Relaxed structures from a DFT study of the reaction O-SiH2I* + H2O → O-SiH2(OH)* + HI (co-reactant's ligand exchange; following O-H* + SiH2I2 → O-SiH2I* + HI; the grafted Si is bonded to one O of the surface) on amorphous InGaZnO4 with 6.9 OH per nm²

They can include metastable forms and reference structures, such as a clean host or a free molecule. Learned potentials proposed many of the starting structures, and made any amorphous part.

A slab (Ga12H15IIn12O55SiZn12), relaxed in r2SCAN+rVV10 with the first 49 atoms held:
108
Lattice="10.829 0 0 0.3179 10.7511 0 0 0 27.5" pbc="T T F"
H 6.159 1.301 6.038
H 9.985 6.903 6
O 6.706 1.677 6.732
H 1.832 8.44 6.737
O 10.09 6.826 6.95
O 8.868 9.608 7.05
H 6.772 5.285 7.134
O 2.513 8.651 7.381
H 3.297 10.146 7.561
Zn 3.717 7.121 7.902
Zn 6.086 3.032 8.03
O 6.423 4.947 7.963
O 2.601 5.678 8.016
In 7.698 0.346 8.124
Zn 0.766 6.134 8.088
Ga 9.493 8.29 8.071
O 3.888 10.652 8.162
O 5.386 7.717 8.442
O 4.489 2.702 9.114
O 0.259 7.92 9.051
O 1.716 3.176 9.243
Zn 1.709 9.127 9.236
Ga 4.83 9.322 9.173
O 7.258 2.042 9.269
In 2.622 1.39 9.402
H 9.552 5.044 9.396
O 10.501 5.272 9.447
O 8.415 7.617 9.45
O 6.345 10.305 9.376
In 3.377 4.463 9.578
In 6.727 6.307 9.645
O 9.246 10.39 9.787
O 0.994 0.127 9.881
O 3.435 8.628 10.243
In 5.629 1.426 10.6
O 8.09 4.944 10.619
O 4.987 5.459 10.582
Ga 10.218 0.599 10.681
O 9.913 2.411 10.734
Zn 8.079 2.971 10.749
In 10.23 7.105 10.838
In 7.68 9.351 10.783
In 0.573 3.853 10.89
O 3.678 0.929 11.12
O 2.184 5.177 11.183
Zn 4.381 7.154 11.381
O 6.286 7.765 11.385
O 6.467 2.804 11.964
Zn 2.419 8.978 11.968
O 0.558 8.509 11.884
O 6.585 0.075 11.972
O 1.542 2.359 12.113
O 10.399 5.536 12.207
Zn 5.671 4.572 12.292
Ga 8.681 4.973 12.438
O 9.967 0.342 12.525
O 8.758 8.316 12.476
Ga 2.9 1.192 12.867
O 3.308 7.319 12.904
Ga 7.099 7.529 13.06
Ga 10.28 9.339 13.1
O 8.907 3.297 13.203
O 7.182 5.709 13.212
In 2.314 5.425 13.278
O 3.06 10.106 13.322
In 10.757 2.183 13.445
In 6.562 1.272 13.595
O 4.268 4.604 13.665
O 4.463 1.653 13.875
O 6.017 8.442 14.207
Zn 4.103 8.615 14.155
O 1.631 1.331 14.446
O 0.976 4.064 14.52
Ga 4.748 3.238 14.768
O 1.326 6.594 14.807
O 10.794 9.598 14.849
O 7.474 0.019 15.022
O 6.618 2.944 15.013
Ga 8.417 3.383 15.017
Zn 1.885 10.29 15.187
H 1.848 7.287 15.264
O 9.749 2.129 15.449
O 9.128 4.987 15.514
Ga 6.985 9.219 15.568
Ga 0.219 5.366 15.735
O 2.898 8.677 15.723
Zn 9.246 0.321 15.75
O 8.303 7.99 15.826
In 1.511 2.56 16.089
O 3.634 3.165 16.274
Zn 10.265 8.46 16.35
H 3.385 8.79 16.548
Ga 8.522 6.347 16.645
O 5.704 9.503 16.848
H 3.734 3.901 16.887
O 1.466 0.674 17.008
O 10.355 6.676 16.974
O 0.975 4.282 17.17
O 10.078 10.133 17.388
H 0.681 0.416 17.516
O 7.248 5.698 17.714
H 0.514 4.339 18.012
H 9.447 10.066 18.116
H 5.948 0.918 18.161
Si 5.77 10.277 18.247
H 6.901 6.377 18.301
H 4.484 10.184 18.968
I 7.432 9.118 19.72

A slab (Ga12H16In12O56SiZn12), relaxed in r2SCAN+rVV10 with the first 49 atoms held:
109
Lattice="10.829 0 0 0.3179 10.7511 0 0 0 27.5" pbc="T T F"
H 6.159 1.301 6.038
H 9.985 6.903 6
O 6.706 1.677 6.732
H 1.831 8.44 6.737
O 10.09 6.826 6.95
O 8.868 9.608 7.05
H 6.772 5.285 7.134
O 2.513 8.651 7.381
H 3.297 10.146 7.561
Zn 3.717 7.121 7.902
Zn 6.086 3.032 8.03
O 6.423 4.947 7.963
O 2.601 5.678 8.016
In 7.698 0.346 8.124
Zn 0.766 6.134 8.088
Ga 9.493 8.29 8.071
O 3.888 10.652 8.162
O 5.386 7.717 8.442
O 4.489 2.702 9.114
O 0.259 7.92 9.051
O 1.716 3.176 9.243
Zn 1.709 9.127 9.236
Ga 4.83 9.322 9.173
O 7.258 2.042 9.269
In 2.622 1.39 9.402
H 9.552 5.044 9.396
O 10.501 5.272 9.447
O 6.345 10.305 9.376
O 8.415 7.617 9.45
In 3.377 4.463 9.578
In 6.727 6.307 9.645
O 9.246 10.389 9.787
O 0.994 0.127 9.881
O 3.435 8.629 10.243
In 5.629 1.426 10.6
O 8.09 4.944 10.619
O 4.987 5.459 10.582
Ga 10.218 0.599 10.681
O 9.913 2.411 10.734
Zn 8.079 2.971 10.749
In 10.23 7.105 10.838
In 7.68 9.351 10.783
In 0.573 3.853 10.89
O 3.678 0.929 11.12
O 2.184 5.177 11.183
Zn 4.381 7.154 11.381
O 6.287 7.765 11.385
O 6.467 2.804 11.964
Zn 2.419 8.977 11.968
O 0.558 8.51 11.884
O 6.585 0.074 11.972
O 1.535 2.356 12.126
O 10.4 5.539 12.209
Zn 5.665 4.568 12.297
Ga 8.679 4.98 12.438
O 9.964 0.341 12.524
O 8.757 8.317 12.476
Ga 2.901 1.199 12.863
O 3.305 7.323 12.903
Ga 7.098 7.536 13.067
Ga 10.277 9.338 13.098
O 8.909 3.302 13.193
O 7.178 5.715 13.21
In 2.308 5.434 13.277
O 3.052 10.11 13.325
In 10.748 2.178 13.456
In 6.553 1.269 13.595
O 4.256 4.605 13.671
O 4.462 1.66 13.853
O 6.012 8.448 14.215
Zn 4.106 8.611 14.15
O 1.612 1.327 14.467
O 1.009 4.074 14.522
Ga 4.744 3.246 14.774
O 1.294 6.615 14.792
O 10.8 9.609 14.847
O 7.444 0.02 15.039
O 6.613 2.941 15.006
Ga 8.407 3.386 15.007
Zn 1.894 10.279 15.147
H 1.834 7.285 15.261
O 9.726 2.124 15.434
O 9.133 4.992 15.481
Ga 6.968 9.215 15.597
Zn 9.221 0.323 15.741
Ga 0.212 5.368 15.734
O 2.904 8.683 15.724
O 8.314 7.994 15.781
In 1.603 2.611 16.07
O 3.698 3.135 16.31
Zn 10.267 8.454 16.325
H 3.402 8.754 16.546
Ga 8.515 6.352 16.603
H 4.064 2.427 16.892
O 10.341 6.679 16.969
O 5.788 9.378 16.971
O 1.581 0.713 17.068
O 0.898 4.252 17.153
O 10.096 10.14 17.375
H 0.789 0.454 17.564
H 3.184 0.647 17.645
O 4.143 0.889 17.714
O 7.248 5.725 17.689
H 6.591 6.389 17.913
H 0.495 4.322 18.022
H 9.488 10.131 18.119
Si 5.599 10.519 18.102
H 6.533 0.549 18.292
H 5.193 9.844 19.36

A slab (Ga12H16In12O56SiZn12), relaxed in r2SCAN+rVV10 with the first 49 atoms held:
109
Lattice="10.829 0 0 0.3179 10.7511 0 0 0 27.5" pbc="T T F"
H 6.159 1.301 6.038
H 9.985 6.903 6
O 6.706 1.677 6.732
H 1.831 8.44 6.737
O 10.09 6.826 6.95
O 8.868 9.608 7.05
H 6.772 5.285 7.134
O 2.513 8.651 7.381
H 3.297 10.146 7.561
Zn 3.717 7.121 7.902
Zn 6.086 3.032 8.03
O 6.423 4.947 7.963
O 2.601 5.678 8.016
In 7.698 0.346 8.124
Zn 0.766 6.134 8.088
Ga 9.493 8.29 8.071
O 3.888 10.652 8.162
O 5.386 7.717 8.442
O 4.489 2.702 9.114
O 0.259 7.92 9.051
O 1.716 3.176 9.243
Zn 1.709 9.127 9.236
Ga 4.83 9.322 9.173
O 7.258 2.042 9.269
In 2.622 1.39 9.402
H 9.552 5.044 9.396
O 10.501 5.272 9.447
O 6.345 10.305 9.376
O 8.415 7.617 9.45
In 3.377 4.463 9.578
In 6.727 6.307 9.645
O 9.246 10.389 9.787
O 0.994 0.127 9.881
O 3.435 8.629 10.243
In 5.629 1.426 10.6
O 8.09 4.944 10.619
O 4.987 5.459 10.582
Ga 10.218 0.599 10.681
O 9.913 2.411 10.734
Zn 8.079 2.971 10.749
In 10.23 7.105 10.838
In 7.68 9.351 10.783
In 0.573 3.853 10.89
O 3.678 0.929 11.12
O 2.184 5.177 11.183
Zn 4.381 7.154 11.381
O 6.287 7.765 11.385
O 6.467 2.804 11.964
Zn 2.419 8.977 11.968
O 0.563 8.507 11.882
O 6.578 0.075 11.969
O 1.543 2.362 12.129
O 10.399 5.535 12.211
Zn 5.675 4.578 12.291
Ga 8.678 4.977 12.439
O 8.762 8.319 12.435
O 9.967 0.345 12.521
Ga 2.901 1.2 12.861
O 3.297 7.318 12.903
Ga 7.114 7.547 13.09
Ga 10.263 9.337 13.076
O 8.906 3.293 13.194
O 7.181 5.719 13.213
In 2.304 5.427 13.279
O 3.063 10.112 13.313
In 10.753 2.18 13.449
In 6.534 1.265 13.591
O 4.262 4.609 13.658
O 4.444 1.66 13.886
O 5.995 8.485 14.206
Zn 4.089 8.586 14.174
O 1.619 1.322 14.474
O 0.968 4.057 14.526
Ga 4.742 3.25 14.769
O 1.311 6.587 14.818
O 10.805 9.619 14.815
O 7.461 0.028 15.008
O 6.604 2.938 15.009
Ga 8.403 3.35 15.003
Zn 1.888 10.254 15.082
H 1.844 7.28 15.272
O 9.747 2.113 15.447
O 8.392 7.918 15.421
O 9.122 4.932 15.525
Ga 7.062 9.184 15.549
Zn 9.233 0.311 15.726
Ga 0.201 5.355 15.745
O 2.85 8.663 15.708
In 1.518 2.576 16.092
Zn 10.293 8.416 16.237
O 3.624 3.194 16.272
Ga 8.468 6.385 16.474
H 3.251 8.849 16.581
H 3.734 3.924 16.892
O 10.285 6.674 16.942
O 1.485 0.728 17.108
O 0.96 4.289 17.18
O 6.245 9.18 17.16
O 10.001 10.053 17.337
H 5.296 0.905 17.426
O 7.043 6.054 17.491
H 0.666 0.466 17.556
H 6.575 6.881 17.665
H 3.128 10.61 17.751
O 3.812 9.922 17.944
H 0.505 4.348 18.024
Si 5.409 10.292 17.994
H 9.362 9.992 18.052
H 5.873 10.243 19.401

A slab (Ga12H16In12O56SiZn12), relaxed in r2SCAN+rVV10 with the first 49 atoms held:
109
Lattice="10.829 0 0 0.3179 10.7511 0 0 0 27.5" pbc="T T F"
H 6.159 1.301 6.038
H 9.985 6.903 6
O 6.706 1.677 6.732
H 1.831 8.44 6.737
O 10.09 6.826 6.95
O 8.868 9.608 7.05
H 6.772 5.285 7.134
O 2.513 8.651 7.381
H 3.297 10.146 7.561
Zn 3.717 7.121 7.902
Zn 6.086 3.032 8.03
O 6.423 4.947 7.963
O 2.601 5.678 8.016
In 7.698 0.346 8.124
Zn 0.766 6.134 8.088
Ga 9.493 8.29 8.071
O 3.888 10.652 8.162
O 5.386 7.717 8.442
O 4.489 2.702 9.114
O 0.259 7.92 9.051
O 1.716 3.176 9.243
Zn 1.709 9.127 9.236
Ga 4.83 9.322 9.173
O 7.258 2.042 9.269
In 2.622 1.39 9.402
H 9.552 5.044 9.396
O 10.501 5.272 9.447
O 6.345 10.305 9.376
O 8.415 7.617 9.45
In 3.377 4.463 9.578
In 6.727 6.307 9.645
O 9.246 10.389 9.787
O 0.994 0.127 9.881
O 3.435 8.629 10.243
In 5.629 1.426 10.6
O 8.09 4.944 10.619
O 4.987 5.459 10.582
Ga 10.218 0.599 10.681
O 9.913 2.411 10.734
Zn 8.079 2.971 10.749
In 10.23 7.105 10.838
In 7.68 9.351 10.783
In 0.573 3.853 10.89
O 3.678 0.929 11.12
O 2.184 5.177 11.183
Zn 4.381 7.154 11.381
O 6.287 7.765 11.385
O 6.467 2.804 11.964
Zn 2.419 8.977 11.968
O 0.561 8.509 11.883
O 6.584 0.076 11.966
O 1.541 2.361 12.137
O 10.399 5.535 12.21
Zn 5.668 4.575 12.294
Ga 8.677 4.979 12.44
O 8.757 8.318 12.447
O 9.969 0.345 12.522
Ga 2.906 1.202 12.861
O 3.302 7.32 12.906
Ga 7.105 7.546 13.087
Ga 10.261 9.337 13.08
O 8.908 3.295 13.192
O 7.175 5.718 13.21
In 2.299 5.434 13.28
O 3.062 10.113 13.312
In 10.756 2.179 13.462
In 6.552 1.271 13.585
O 4.251 4.602 13.664
O 4.461 1.657 13.861
O 5.998 8.481 14.215
Zn 4.09 8.587 14.18
O 1.62 1.322 14.489
O 1.008 4.063 14.538
Ga 4.747 3.248 14.764
O 1.282 6.61 14.795
O 10.799 9.62 14.82
O 7.466 0.032 15.007
O 6.609 2.937 15.014
Ga 8.406 3.366 15.003
Zn 1.884 10.251 15.064
H 1.826 7.286 15.26
O 9.738 2.121 15.442
O 9.132 4.96 15.491
O 8.379 7.937 15.497
Ga 7.05 9.2 15.559
Zn 9.235 0.319 15.73
Ga 0.207 5.362 15.746
O 2.846 8.675 15.71
In 1.566 2.598 16.102
O 3.683 3.148 16.304
Zn 10.293 8.427 16.26
Ga 8.486 6.38 16.502
H 3.233 8.85 16.589
H 4.139 2.632 16.984
O 10.301 6.68 16.954
O 6.188 9.269 17.144
O 1.511 0.776 17.159
O 0.91 4.273 17.171
O 10.027 10.079 17.344
H 5.158 0.971 17.434
O 7.112 5.938 17.545
H 0.675 0.522 17.578
H 6.565 6.707 17.739
H 3.055 10.612 17.777
H 0.506 4.355 18.038
O 3.752 9.934 17.989
Si 5.335 10.336 18
H 9.399 10.027 18.07
H 5.843 10.334 19.392

A slab (Ga12H16In12O56SiZn12), relaxed in r2SCAN+rVV10 with the first 49 atoms held:
109
Lattice="10.829 0 0 0.3179 10.7511 0 0 0 27.5" pbc="T T F"
H 6.159 1.301 6.038
H 9.985 6.903 6
O 6.706 1.677 6.732
H 1.832 8.44 6.737
O 10.09 6.826 6.95
O 8.868 9.608 7.05
H 6.772 5.285 7.134
O 2.513 8.651 7.381
H 3.297 10.146 7.561
Zn 3.717 7.121 7.902
Zn 6.086 3.032 8.03
O 6.423 4.947 7.963
O 2.601 5.678 8.016
In 7.698 0.346 8.124
Zn 0.766 6.134 8.088
Ga 9.493 8.29 8.071
O 3.888 10.652 8.162
O 5.386 7.717 8.442
O 4.489 2.702 9.114
O 0.259 7.92 9.051
O 1.716 3.176 9.243
Zn 1.709 9.127 9.236
Ga 4.83 9.322 9.173
O 7.258 2.042 9.269
In 2.622 1.39 9.402
H 9.552 5.044 9.396
O 10.501 5.272 9.447
O 8.415 7.617 9.45
O 6.345 10.305 9.376
In 3.377 4.463 9.578
In 6.727 6.307 9.645
O 9.246 10.39 9.787
O 0.994 0.127 9.881
O 3.435 8.628 10.243
In 5.629 1.426 10.6
O 8.09 4.944 10.619
O 4.987 5.459 10.582
Ga 10.218 0.599 10.681
O 9.913 2.411 10.734
Zn 8.079 2.971 10.749
In 10.23 7.105 10.838
In 7.68 9.351 10.783
In 0.573 3.853 10.89
O 3.678 0.929 11.12
O 2.184 5.177 11.183
Zn 4.381 7.154 11.381
O 6.286 7.765 11.385
O 6.467 2.804 11.964
Zn 2.419 8.978 11.968
O 0.56 8.506 11.884
O 6.584 0.073 11.968
O 1.537 2.356 12.112
O 10.398 5.536 12.209
Zn 5.669 4.574 12.285
Ga 8.679 4.977 12.441
O 9.97 0.342 12.526
O 8.756 8.319 12.477
Ga 2.898 1.192 12.864
O 3.308 7.321 12.906
Ga 7.097 7.536 13.069
Ga 10.283 9.338 13.099
O 8.894 3.289 13.188
O 7.175 5.712 13.211
In 2.308 5.437 13.278
O 3.054 10.107 13.323
In 10.763 2.184 13.457
In 6.564 1.271 13.583
O 4.264 4.61 13.656
O 4.475 1.66 13.843
O 6.009 8.454 14.215
Zn 4.096 8.618 14.158
O 1.637 1.336 14.451
O 1.013 4.067 14.522
Ga 4.723 3.247 14.756
O 1.309 6.61 14.805
O 10.802 9.599 14.85
O 7.464 0.043 15.037
Ga 8.414 3.379 15.002
O 6.61 2.906 15.074
Zn 1.891 10.301 15.198
H 1.844 7.285 15.274
O 9.733 2.125 15.433
O 9.142 4.989 15.445
Ga 6.99 9.222 15.573
Zn 9.26 0.316 15.735
Ga 0.22 5.359 15.733
O 8.31 7.975 15.744
O 2.915 8.696 15.739
In 1.59 2.583 16.093
O 3.676 3.158 16.295
Zn 10.26 8.443 16.327
Ga 8.507 6.336 16.57
H 3.392 8.808 16.57
H 6.187 1.828 16.676
H 4.17 2.564 16.903
O 1.492 0.691 17.009
O 10.325 6.665 16.963
O 5.871 9.532 16.977
O 0.895 4.247 17.155
O 5.541 1.509 17.333
O 10.036 10.109 17.379
H 0.725 0.457 17.552
O 7.229 5.645 17.604
H 6.581 6.291 17.898
Si 5.736 0.015 18.006
H 0.495 4.329 18.024
H 9.376 10.103 18.078
H 7.429 10.723 18.594
H 5.027 10.693 19.064

A slab (Ga12H16In12O56SiZn12), relaxed in r2SCAN+rVV10 with the first 49 atoms held:
109
Lattice="10.829 0 0 0.3179 10.7511 0 0 0 27.5" pbc="T T F"
H 6.159 1.301 6.038
H 9.985 6.903 6
O 6.706 1.677 6.732
H 1.831 8.44 6.737
O 10.09 6.826 6.95
O 8.868 9.608 7.05
H 6.772 5.285 7.134
O 2.513 8.651 7.381
H 3.297 10.146 7.561
Zn 3.717 7.121 7.902
Zn 6.086 3.032 8.03
O 6.423 4.947 7.963
O 2.601 5.678 8.016
In 7.698 0.346 8.124
Zn 0.766 6.134 8.088
Ga 9.493 8.29 8.071
O 3.888 10.652 8.162
O 5.386 7.717 8.442
O 4.489 2.702 9.114
O 0.259 7.92 9.051
O 1.716 3.176 9.243
Zn 1.709 9.127 9.236
Ga 4.83 9.322 9.173
O 7.258 2.042 9.269
In 2.622 1.39 9.402
H 9.552 5.044 9.396
O 10.501 5.272 9.447
O 6.345 10.305 9.376
O 8.415 7.617 9.45
In 3.377 4.463 9.578
In 6.727 6.307 9.645
O 9.246 10.389 9.787
O 0.994 0.127 9.881
O 3.435 8.629 10.243
In 5.629 1.426 10.6
O 8.09 4.944 10.619
O 4.987 5.459 10.582
Ga 10.218 0.599 10.681
O 9.913 2.411 10.734
Zn 8.079 2.971 10.749
In 10.23 7.105 10.838
In 7.68 9.351 10.783
In 0.573 3.853 10.89
O 3.678 0.929 11.12
O 2.184 5.177 11.183
Zn 4.381 7.154 11.381
O 6.287 7.765 11.385
O 6.467 2.804 11.964
Zn 2.419 8.977 11.968
O 0.563 8.504 11.883
O 6.581 0.075 11.97
O 1.542 2.36 12.114
O 10.399 5.536 12.211
Zn 5.674 4.575 12.291
Ga 8.68 4.975 12.436
O 9.968 0.34 12.523
O 8.764 8.319 12.451
Ga 2.898 1.194 12.865
O 3.302 7.318 12.904
Ga 7.113 7.538 13.075
Ga 10.281 9.334 13.093
O 8.906 3.294 13.194
O 7.185 5.714 13.215
In 2.311 5.425 13.279
O 3.051 10.107 13.324
In 10.756 2.178 13.44
In 6.545 1.269 13.592
O 4.266 4.605 13.66
O 4.453 1.651 13.883
Zn 4.099 8.617 14.147
O 6.004 8.472 14.193
O 1.634 1.337 14.449
O 0.965 4.067 14.521
Ga 4.737 3.24 14.768
O 1.338 6.586 14.828
O 10.815 9.603 14.836
O 7.464 0.035 15.02
O 6.605 2.939 15.016
Ga 8.406 3.357 15.002
Zn 1.885 10.294 15.181
H 1.857 7.288 15.276
O 9.751 2.12 15.441
O 9.125 4.939 15.533
O 8.364 7.932 15.531
Ga 7.038 9.196 15.538
Zn 9.248 0.317 15.739
Ga 0.211 5.362 15.742
O 2.916 8.692 15.733
In 1.495 2.563 16.088
O 3.609 3.196 16.265
Zn 10.26 8.446 16.301
Ga 8.485 6.371 16.521
H 3.371 8.771 16.578
H 3.688 3.956 16.851
O 1.416 0.676 17.008
O 10.307 6.674 16.953
O 6.023 9.278 17.049
O 0.97 4.287 17.18
O 9.959 10.077 17.367
H 0.641 0.426 17.531
H 5.209 1.031 17.48
O 7.104 5.971 17.581
H 6.585 6.764 17.76
H 0.501 4.347 18.017
H 9.213 10.088 17.985
Si 5.953 10.499 18.099
O 7.486 10.707 18.714
H 7.326 0.758 19.217
H 5.026 10.127 19.196
